Relaxed structures: R-3m B6O(10-11) on P42/mnm TiO2(101)

2 cells of B6O(10-11) on 2 of TiO2(101), with [1-210] along [10-1]; the film is strained by +5.0% and +1.6% in the plane and −0.8% along its normal. The learned potential PET-MAD placed the film on the substrate, for up to three pairs of terminations. DFT then relaxed up to 6 Å on each side of the interface, with the rest of the substrate held and the rest of the film rigid, and the same atoms of each slab alone.

The interface (96 B, 80 O and 32 Ti atoms), relaxed in r2SCAN+rVV10:
208
Lattice="0 5.4581 0 -9.175 0 0 0 0 50.4" pbc="T T F"
O -8.214 1.795 7.241
O -3.626 1.795 7.241
O -7.845 4.523 7.242
O -3.257 4.523 7.242
Ti -8.947 0.342 8.046
Ti -4.359 0.342 8.046
Ti -7.109 3.07 8.046
Ti -2.522 3.07 8.046
O -5.978 1.435 8.685
O -1.391 1.435 8.685
O -5.492 4.165 8.687
O -0.904 4.165 8.687
O -8.252 0.213 9.718
O -3.664 0.213 9.718
O -7.805 2.943 9.719
O -3.218 2.943 9.719
Ti -6.774 1.361 10.398
Ti -2.187 1.361 10.398
Ti -4.694 4.089 10.396
Ti -0.107 4.089 10.396
O -5.501 2.569 11.187
O -0.913 2.569 11.187
O -5.969 5.298 11.187
O -1.381 5.298 11.187
O -7.771 1.347 12.156
O -3.183 1.347 12.156
O -8.284 4.076 12.158
O -3.697 4.076 12.158
Ti -4.588 2.554 12.924
Ti 0 2.554 12.924
Ti -6.881 5.283 12.924
Ti -2.294 5.283 12.924
O -5.485 0.998 13.68
O -0.898 0.998 13.68
O -5.983 3.727 13.68
O -1.396 3.727 13.68
O -8.277 2.507 14.653
O -3.689 2.507 14.653
O -7.779 5.237 14.653
O -3.192 5.237 14.653
Ti -4.588 0.952 15.41
Ti 0 0.952 15.41
Ti -6.881 3.681 15.41
Ti -2.294 3.681 15.41
O -5.983 2.125 16.166
O -1.396 2.125 16.166
O -5.485 4.854 16.166
O -0.898 4.854 16.166
O -8.277 0.905 17.139
O -3.689 0.905 17.139
O -7.779 3.634 17.139
O -3.192 3.634 17.139
Ti -6.881 2.078 17.895
Ti -2.294 2.078 17.895
Ti -4.588 4.807 17.895
Ti 0 4.807 17.895
O -5.983 0.522 18.652
O -1.396 0.522 18.652
O -5.485 3.251 18.652
O -0.898 3.251 18.652
O -7.779 2.032 19.625
O -3.192 2.032 19.625
O -8.277 4.761 19.625
O -3.689 4.761 19.625
Ti -6.881 0.476 20.381
Ti -2.294 0.476 20.381
Ti -4.588 3.205 20.381
Ti 0 3.205 20.381
O -0.9 1.635 21.144
O -1.395 4.364 21.144
O -5.458 1.63 21.172
O -6.011 4.359 21.172
O -7.781 0.461 22.122
O -3.69 3.189 22.123
O -3.122 0.424 22.205
O -8.349 3.153 22.205
Ti -4.479 1.568 22.813
Ti -6.992 4.297 22.813
Ti -0.029 1.554 22.863
Ti -2.267 4.283 22.863
O -5.453 0.023 23.607
O -1.511 2.597 23.649
O -6.019 2.753 23.608
O -0.787 5.327 23.65
O -8.305 1.588 24.625
O -3.167 4.317 24.625
O -4.025 2.033 24.696
O -7.45 4.761 24.696
Ti -6.467 1.193 24.92
Ti -5.005 3.921 24.921
Ti -2.302 2.591 25.326
Ti -9.17 5.317 25.327
O -1.699 0.839 26.038
O -0.602 3.567 26.037
O -5.251 0.067 26.102
O -6.226 2.795 26.103
O -8.094 0.431 27.053
O -3.385 3.161 27.052
B -4.413 0.363 27.238
B -2.5 0.508 27.225
B -7.069 3.092 27.236
B -8.981 3.237 27.228
B -8.094 1.713 27.785
B -3.498 1.886 27.802
B -3.381 4.443 27.783
B -7.977 4.614 27.801
B -5.006 1.316 28.675
B -1.943 1.367 28.69
B -6.535 2.221 28.691
B -0.423 2.287 28.669
B -6.473 4.041 28.662
B -0.361 4.101 28.699
B -4.943 4.946 28.701
B -1.881 5.02 28.654
B -8.074 1.732 29.546
B -3.425 4.46 29.544
B -3.48 1.863 29.553
B -8.02 4.593 29.553
B -4.402 0.424 30.123
B -2.547 0.44 30.084
B -8.998 3.17 30.121
B -7.142 3.155 30.086
O -7.971 0.431 30.301
O -3.376 3.165 30.298
O -1.771 0.433 31.358
O -6.359 3.162 31.358
B -5.34 0.433 31.545
B -0.752 3.162 31.545
B -7.206 0.433 31.583
B -2.618 3.162 31.583
B -1.7 1.73 32.115
B -6.292 1.865 32.115
B -6.287 4.459 32.115
B -1.705 4.594 32.115
B -7.847 1.331 32.999
B -4.766 1.336 32.974
B -3.256 2.255 32.998
B -0.18 2.258 32.976
B -3.259 4.06 32.999
B -0.178 4.065 32.974
B -7.844 4.984 32.998
B -4.768 4.987 32.976
B -1.731 1.728 33.863
B -6.324 1.86 33.863
B -6.318 4.457 33.863
B -1.737 4.589 33.863
B -7.276 0.427 34.425
B -5.404 0.431 34.393
B -2.688 3.156 34.425
B -0.816 3.16 34.393
O -1.661 0.429 34.616
O -6.248 3.159 34.616
O -4.626 0.433 35.673
O -0.038 3.162 35.673
B -8.194 0.433 35.86
B -0.885 0.433 35.898
B -5.473 3.162 35.898
B -3.607 3.162 35.86
B -4.554 1.73 36.43
B -9.147 1.865 36.43
B -9.142 4.459 36.43
B -4.559 4.594 36.43
B -7.62 1.336 37.289
B -1.526 1.331 37.314
B -6.111 2.255 37.313
B -3.035 2.258 37.291
B -6.114 4.06 37.314
B -3.033 4.065 37.289
B -7.622 4.987 37.291
B -1.523 4.984 37.313
B -4.585 1.728 38.178
B -0.004 1.86 38.178
B -9.173 4.457 38.178
B -4.591 4.589 38.178
B -8.258 0.431 38.708
B -0.956 0.427 38.74
B -5.543 3.156 38.74
B -3.671 3.16 38.708
O -4.515 0.429 38.931
O -9.103 3.159 38.931
O -7.484 0.43 39.975
O -2.897 3.159 39.975
B -3.733 0.43 40.21
B -1.887 0.43 40.172
B -8.32 3.159 40.21
B -6.475 3.16 40.172
B -7.41 1.723 40.724
B -2.824 1.866 40.724
B -2.822 4.452 40.724
B -7.411 4.595 40.724
B -4.396 1.342 41.611
B -1.283 1.348 41.598
B -8.984 2.249 41.612
B -5.871 2.244 41.6
B -8.983 4.071 41.611
B -5.87 4.077 41.598
B -4.397 4.978 41.612
B -1.284 4.974 41.6
B -7.425 1.649 42.48
B -2.838 1.941 42.483
B -2.837 4.378 42.48
B -7.426 4.67 42.483
B -3.639 0.431 42.881
B -2.027 0.432 42.891
B -8.227 3.16 42.881
B -6.615 3.162 42.891
O -7.425 0.431 43.182
O -2.837 3.16 43.182

The strained slab of R-3m B6O(10-11) alone (96 B and 16 O atoms), relaxed in r2SCAN+rVV10:
112
Lattice="0 5.4581 0 -9.175 0 0 0 0 30.24" pbc="T T F"
O -8.044 0.43 7.036
O -3.456 3.158 7.036
B -4.26 0.429 7.389
B -2.643 0.429 7.38
B -8.848 3.159 7.388
B -7.231 3.159 7.38
B -8.033 1.638 7.754
B -3.446 1.95 7.754
B -3.446 4.366 7.754
B -8.034 4.68 7.754
B -1.921 1.347 8.635
B -6.508 2.24 8.635
B -6.509 4.077 8.635
B -1.921 4.968 8.635
B -4.981 1.351 8.653
B -0.393 2.235 8.652
B -0.393 4.081 8.653
B -4.98 4.963 8.652
B -8.05 1.711 9.525
B -3.463 1.874 9.525
B -3.462 4.44 9.525
B -8.05 4.604 9.525
B -4.415 0.428 10.084
B -2.549 0.428 10.052
B -9.003 3.158 10.084
B -7.137 3.158 10.052
O -7.979 0.429 10.293
O -3.392 3.157 10.293
O -1.775 0.429 11.332
O -6.362 3.158 11.332
B -5.343 0.428 11.52
B -0.756 3.158 11.52
B -7.209 0.429 11.558
B -2.622 3.158 11.558
B -1.703 1.726 12.089
B -6.296 1.861 12.09
B -6.291 4.455 12.089
B -1.708 4.59 12.09
B -4.769 1.332 12.948
B -0.182 4.061 12.948
B -7.85 1.327 12.974
B -3.26 2.251 12.972
B -0.184 2.254 12.95
B -3.263 4.056 12.974
B -7.847 4.98 12.972
B -4.771 4.983 12.95
B -1.734 1.724 13.837
B -6.328 1.856 13.838
B -6.322 4.453 13.837
B -1.74 4.585 13.838
B -7.279 0.423 14.399
B -5.407 0.427 14.368
B -2.692 3.152 14.399
B -0.82 3.156 14.368
O -1.664 0.425 14.591
O -6.252 3.154 14.591
O -4.629 0.429 15.647
O -0.042 3.158 15.647
B -8.198 0.428 15.835
B -3.611 3.158 15.835
B -0.889 0.429 15.873
B -5.476 3.158 15.873
B -4.558 1.726 16.404
B -9.15 1.861 16.405
B -9.146 4.455 16.404
B -4.563 4.59 16.405
B -7.624 1.332 17.263
B -1.53 1.327 17.289
B -6.114 2.251 17.287
B -3.038 2.254 17.265
B -6.117 4.056 17.289
B -3.037 4.061 17.263
B -7.626 4.983 17.265
B -1.527 4.98 17.287
B -4.589 1.724 18.152
B -0.007 1.856 18.153
B -0.002 4.453 18.152
B -4.595 4.585 18.153
B -8.262 0.427 18.683
B -0.959 0.423 18.714
B -5.547 3.152 18.714
B -3.674 3.156 18.683
O -4.519 0.425 18.906
O -9.107 3.154 18.906
O -7.488 0.426 19.95
O -2.9 3.155 19.95
B -1.891 0.426 20.146
B -6.479 3.156 20.146
B -3.736 0.426 20.185
B -8.324 3.155 20.185
B -7.413 1.719 20.698
B -2.827 1.862 20.698
B -2.826 4.448 20.698
B -7.415 4.591 20.698
B -4.4 1.338 21.586
B -1.286 1.344 21.573
B -8.988 2.245 21.587
B -5.875 2.24 21.574
B -8.987 4.067 21.586
B -5.874 4.073 21.573
B -4.401 4.974 21.587
B -1.287 4.97 21.574
B -7.428 1.644 22.454
B -2.842 1.937 22.457
B -2.841 4.373 22.454
B -7.429 4.666 22.457
B -3.643 0.426 22.856
B -2.031 0.428 22.866
B -8.23 3.156 22.856
B -6.618 3.158 22.866
O -7.428 0.427 23.157
O -2.841 3.156 23.157
